Relaxed crystal structures

Sr2AgF7 (I4/mcm), relaxed in r2SCAN:
{"group": "I4/mcm", "cell": {"a": 7.993, "c": 9.548}, "sites": [["Ag", "4a", 0, 0, 0.25], ["Sr", "8h", 0.1671, 0.6671, 0], ["F", "4c", 0, 0, 0], ["F", "8h", 0.3744, 0.8744, 0], ["F", "16j", 0.2421, 0, 0.25]]}

Sr2AgF7 (P-1), relaxed in r2SCAN:
{"group": "P-1", "cell": {"a": 4.105, "b": 8.946, "c": 9.824, "alpha": 112.22, "beta": 89.75, "gamma": 96.48}, "sites": [["Ag", "2i", 0.5603, 0.1653, 0.699], ["Sr", "2i", 0.1932, 0.2899, 0.4225], ["Sr", "2i", 0.715, 0.3916, 0.1148], ["F", "2i", 0.1853, 0.2736, 0.1789], ["F", "2i", 0.7491, 0.4516, 0.8906], ["F", "2i", 0.2717, 0.5748, 0.607], ["F", "2i", 0.6658, 0.1673, 0.5047], ["F", "2i", 0.4414, 0.1594, 0.8847], ["F", "2i", 0.8733, 0.0156, 0.6843], ["F", "2i", 0.2305, 0.3046, 0.6956]]}

Sr2AgF7 (C2), relaxed in r2SCAN:
{"group": "C2", "cell": {"a": 11.608, "b": 11.615, "c": 20.099, "beta": 98.38}, "sites": [["Sr", "4c", 0.2495, 0.2506, -0.0038], ["Sr", "4c", 0.0725, 0.0022, 0.2888], ["Sr", "4c", 0.5725, -0.0025, 0.2888], ["Sr", "4c", 0.8227, 0.2499, 0.2878], ["Sr", "4c", 0.3571, 0.0047, 0.4277], ["Sr", "4c", 0.8568, -0.005, 0.4277], ["Sr", "4c", 0.1121, 0.2497, 0.4301], ["Sr", "4c", 0.6004, 0.25, 0.4245], ["Ag", "4c", 0.2912, -0.0008, 0.1375], ["Ag", "4c", 0.7791, 0.0013, 0.1379], ["Ag", "4c", 0.034, 0.2441, 0.1377], ["Ag", "4c", 0.5361, 0.2564, 0.1378], ["F", "4c", 0.3375, 0.0857, 0.0644], ["F", "4c", 0.1832, 0.9063, 0.078], ["F", "4c", 0.8557, 0.0947, 0.0781], ["F", "4c", 0.6951, 0.9148, 0.0652], ["F", "4c", 0.1013, 0.1795, 0.0644], ["F", "4c", 0.9252, 0.3365, 0.0784], ["F", "4c", 0.6135, 0.1641, 0.0778], ["F", "4c", 0.4307, 0.3221, 0.0652], ["F", "4c", 0.4084, 0.0804, 0.1962], ["F", "4c", 0.2389, 0.9183, 0.2118], ["F", "4c", 0.87, 0.0826, 0.2119], ["F", "4c", 0.6931, 0.9192, 0.197], ["F", "4c", 0.1313, 0.1427, 0.1963], ["F", "4c", 0.9724, 0.315, 0.2124], ["F", "4c", 0.6362, 0.1841, 0.2116], ["F", "4c", 0.47, 0.3581, 0.1971], ["F", "4c", 0.2025, 0.1123, 0.362], ["F", "4c", 0.4762, 0.1119, 0.358], ["F", "4c", 0.7165, 0.1246, 0.3486], ["F", "4c", 0.9622, 0.1299, 0.3515], ["F", "4c", 0.2012, 0.3861, 0.3621], ["F", "4c", 0.4749, 0.3892, 0.3581], ["F", "4c", 0.7125, 0.3713, 0.3485], ["F", "4c", 0.9586, 0.3735, 0.3514], ["F", "4c", 0.2531, 0.1257, 0.5051], ["F", "4c", 0.253, 0.3745, 0.5051], ["F", "2b", 0, 0.1235, 0.5], ["F", "2b", 0, 0.3757, 0.5], ["F", "2b", 0, 0.627, 0.5], ["F", "2b", 0, 0.8723, 0.5]]}

Sr2AgF7 (C2/c), relaxed in r2SCAN:
{"group": "C2/c", "cell": {"a": 18.317, "b": 6.344, "c": 4.94, "beta": 89.41}, "sites": [["Ag", "4c", 0.25, 0.25, 0], ["Sr", "8f", 0.426, 0.7454, 0.0037], ["F", "8f", 0.4423, 0.3658, 0.0004], ["F", "4e", 0, 0.5024, 0.25], ["F", "8f", 0.3048, 0.3769, 0.2894], ["F", "8f", 0.3329, 0.9044, 0.3584]]}

Sr2AgF7 (P21/c), relaxed in r2SCAN:
{"group": "P2_1/c", "cell": {"a": 5.566, "b": 11.91, "c": 8.586, "beta": 89.38}, "sites": [["Ag", "4e", 0.1895, 0.13, 0.1811], ["Sr", "4e", 0.2739, 0.4392, 0.1569], ["Sr", "4e", 0.2682, 0.7829, 0.0606], ["F", "4e", 0.4882, 0.2392, 0.1977], ["F", "4e", 0.9806, 0.2783, 0.1831], ["F", "4e", 0.3495, -0.0275, 0.1882], ["F", "4e", 0.8641, 0.06, 0.1202], ["F", "4e", 0.0476, 0.1009, 0.4043], ["F", "4e", 0.2598, 0.162, 0.9468], ["F", "4e", 0.4431, 0.6053, 1.0445]]}

Sr2AgF7 (P21/c), relaxed in r2SCAN:
{"group": "P2_1/c", "cell": {"a": 9.393, "b": 4.324, "c": 7.089, "beta": 93.69}, "sites": [["Ag", "2a", 0, 0, 0], ["Sr", "4e", 0.3539, -0.0083, 0.6699], ["F", "2b", 0.5, 0, 0], ["F", "4e", 0.0755, 0.1599, 0.6518], ["F", "4e", 0.1955, 0.6096, 0.466], ["F", "4e", 0.3747, 0.0116, 0.3287]]}

Sr2AgF7 (P-1), no spin, relaxed in r2SCAN:
{"group": "P-1", "cell": {"a": 8.294, "b": 8.318, "c": 10.33, "alpha": 99.67, "beta": 105.38, "gamma": 117.37}, "sites": [["Ag", "1a", 0, 0, 0], ["Ag", "1c", 0, 0.5, 0], ["Ag", "1d", 0.5, 0, 0], ["Ag", "1e", 0.5, 0.5, 0], ["Sr", "2i", 0.0186, 0.3512, 0.3574], ["Sr", "2i", 0.0084, 0.8429, 0.3583], ["Sr", "2i", 0.4911, 0.162, 0.6509], ["Sr", "2i", 0.4943, 0.6676, 0.6511], ["F", "2i", 0.0446, 0.1997, 0.9167], ["F", "2i", 0.0494, 0.5728, 0.2007], ["F", "2i", 0.1377, 0.1789, 0.1924], ["F", "2i", 0.1611, 0.4852, 0.6342], ["F", "2i", 0.2322, 0.2329, 0.4987], ["F", "2i", 0.1544, 0.9731, 0.6358], ["F", "2i", 0.2156, 0.8586, 0.9159], ["F", "2i", 0.2374, 0.7358, 0.4978], ["F", "2i", 0.2828, 0.6231, 0.0647], ["F", "2i", 0.3525, 0.02, 0.3831], ["F", "2i", 0.3662, 0.5289, 0.3837], ["F", "2i", 0.3694, 0.3414, 0.8016], ["F", "2i", 0.4319, 0.2833, 0.0671], ["F", "2i", 0.5045, 0.0476, 0.1902]]}

Sr2AgF7 (P-1), relaxed in r2SCAN:
{"group": "P-1", "cell": {"a": 8.183, "b": 8.228, "c": 10.467, "alpha": 99.34, "beta": 105.51, "gamma": 116.37}, "sites": [["Ag", "1a", 0, 0, 0], ["Ag", "1c", 0, 0.5, 0], ["Ag", "1d", 0.5, 0, 0], ["Ag", "1e", 0.5, 0.5, 0], ["Sr", "2i", 0.0027, 0.322, 0.3486], ["Sr", "2i", 0.0016, 0.8306, 0.3398], ["Sr", "2i", 0.4619, 0.1455, 0.6507], ["Sr", "2i", 0.4916, 0.6685, 0.6594], ["F", "2i", 0.0185, 0.1924, 0.9135], ["F", "2i", 0.0246, 0.5557, 0.1944], ["F", "2i", 0.1483, 0.1913, 0.1848], ["F", "2i", 0.1498, 0.4848, 0.6157], ["F", "2i", 0.1795, 0.1788, 0.4991], ["F", "2i", 0.1885, 0.0223, 0.7293], ["F", "2i", 0.2181, 0.8298, 0.9217], ["F", "2i", 0.232, 0.7968, 0.5327], ["F", "2i", 0.2822, 0.6085, 0.0789], ["F", "2i", 0.3587, 0.0264, 0.3831], ["F", "2i", 0.3718, 0.5415, 0.4022], ["F", "2i", 0.3906, 0.4013, 0.7957], ["F", "2i", 0.4052, 0.2561, 0.0312], ["F", "2i", 0.4938, 0.0501, 0.1844]]}

Sr2AgF7 (P-1), relaxed in r2SCAN:
{"group": "P-1", "cell": {"a": 10.245, "b": 8.339, "c": 7.274, "alpha": 89, "beta": 71.12, "gamma": 77.82}, "sites": [["Ag", "1a", 0, 0, 0], ["Ag", "1c", 0, 0.5, 0], ["Ag", "2i", 0.0016, 0.2605, 0.4923], ["Sr", "2i", 0.3452, 0.9192, 0.4631], ["Sr", "2i", 0.3419, 0.4252, 0.4872], ["Sr", "2i", 0.337, 0.1665, 0.9849], ["Sr", "2i", 0.3528, 0.6866, 0.9966], ["F", "2i", 0.3792, 0.4179, 0.14], ["F", "2i", 0.3864, 0.1501, 0.6095], ["F", "2i", 0.398, 0.6494, 0.6406], ["F", "2i", 0.2739, 0.9451, 0.1786], ["F", "2i", 0.4989, 0.907, 0.8227], ["F", "2i", 0.4824, 0.6819, 0.2332], ["F", "2i", 0.0572, 0.0674, 0.6211], ["F", "2i", 0.0531, 0.5443, 0.634], ["F", "2i", 0.0578, 0.1736, 0.1059], ["F", "2i", 0.0856, 0.6459, 0.1057], ["F", "2i", 0.201, 0.2518, 0.3743], ["F", "2i", 0.2013, 0.7143, 0.4], ["F", "2i", 0.1931, 0.3955, 0.851], ["F", "2i", 0.1962, 0.9141, 0.8475]]}

Sr2AgF7 (P21), relaxed in r2SCAN:
{"group": "P2_1", "cell": {"a": 9.479, "b": 12.962, "c": 7.067, "beta": 93.47}, "sites": [["Ag", "2a", -0.0003, 0, 0.7495], ["Ag", "2a", 0.0043, 0.3231, 0.739], ["Ag", "2a", -0.0007, 0.6596, 0.7591], ["Sr", "2a", 0.3526, -0.0049, 0.418], ["Sr", "2a", 0.3485, 0.3234, 0.4169], ["Sr", "2a", 0.3383, 0.6664, 0.415], ["Sr", "2a", 0.3525, 0.1548, 0.9315], ["Sr", "2a", 0.3452, 0.4939, 0.9047], ["Sr", "2a", 0.344, 0.8449, 0.9356], ["F", "2a", 0.2739, 0.0026, 0.0869], ["F", "2a", 0.3832, 0.3263, 0.0811], ["F", "2a", 0.3791, 0.675, 0.0805], ["F", "2a", 0.3973, 0.1633, 0.5879], ["F", "2a", 0.3664, 0.494, 0.5322], ["F", "2a", 0.3923, 0.822, 0.5957], ["F", "2a", 0.4769, -0.0019, 0.8226], ["F", "2a", 0.4923, 0.1231, 0.2382], ["F", "2a", 0.4901, 0.867, 0.2417], ["F", "2a", 0.0782, 0.049, 0.3967], ["F", "2a", 0.0813, 0.3846, 0.3909], ["F", "2a", 0.0505, 0.71, 0.4263], ["F", "2a", 0.0758, 0.1194, 0.8815], ["F", "2a", 0.0601, 0.4377, 0.902], ["F", "2a", 0.0783, 0.7723, 0.9093], ["F", "2a", 0.1914, 0.2049, 0.2121], ["F", "2a", 0.1888, 0.542, 0.1956], ["F", "2a", 0.1988, 0.8376, 0.257], ["F", "2a", 0.2064, 0.3025, 0.7238], ["F", "2a", 0.1916, 0.6197, 0.7175], ["F", "2a", 0.1883, 0.9567, 0.6976]]}

Sr2AgF7 (P-1), relaxed in r2SCAN+rVV10:
{"group": "P-1", "cell": {"a": 8.134, "b": 8.181, "c": 10.393, "alpha": 99.27, "beta": 105.53, "gamma": 116.66}, "sites": [["Ag", "1a", 0, 0, 0], ["Ag", "1c", 0, 0.5, 0], ["Ag", "1d", 0.5, 0, 0], ["Ag", "1e", 0.5, 0.5, 0], ["Sr", "2i", 0.0028, 0.3234, 0.3489], ["Sr", "2i", 0.0011, 0.8316, 0.3395], ["Sr", "2i", 0.4663, 0.1475, 0.6515], ["Sr", "2i", 0.4922, 0.6676, 0.66], ["F", "2i", 0.0205, 0.1952, 0.9142], ["F", "2i", 0.0335, 0.5608, 0.1976], ["F", "2i", 0.1469, 0.1913, 0.1864], ["F", "2i", 0.1496, 0.4843, 0.6173], ["F", "2i", 0.1812, 0.1809, 0.499], ["F", "2i", 0.1918, 0.0229, 0.731], ["F", "2i", 0.2157, 0.8263, 0.9213], ["F", "2i", 0.2339, 0.7951, 0.5316], ["F", "2i", 0.2846, 0.6089, 0.0762], ["F", "2i", 0.3573, 0.0263, 0.3823], ["F", "2i", 0.3711, 0.5409, 0.4017], ["F", "2i", 0.3912, 0.401, 0.7943], ["F", "2i", 0.4025, 0.2544, 0.0321], ["F", "2i", 0.4923, 0.0498, 0.1848]]}

Sr2AgF7 (C2/c), relaxed in r2SCAN:
{"group": "C2/c", "cell": {"a": 13.381, "b": 11.882, "c": 7.316, "beta": 95.33}, "sites": [["Ag", "4c", 0.25, 0.25, 0], ["Ag", "4e", 0, 0.5784, 0.25], ["Sr", "4e", 0, 0.2567, 0.25], ["Sr", "4e", 0, 0.9145, 0.25], ["Sr", "8f", 0.2413, 0.0875, 0.4622], ["F", "8f", 0.0542, 0.0893, 0.4275], ["F", "8f", 0.07, 0.3108, 0.6171], ["F", "8f", 0.0744, 0.462, 0.1366], ["F", "8f", 0.1083, 0.2161, 0.9877], ["F", "8f", 0.1813, 0.267, 0.3354], ["F", "8f", 0.1819, 0.0629, 0.7589], ["F", "8f", 0.2139, 0.3928, 0.8826]]}
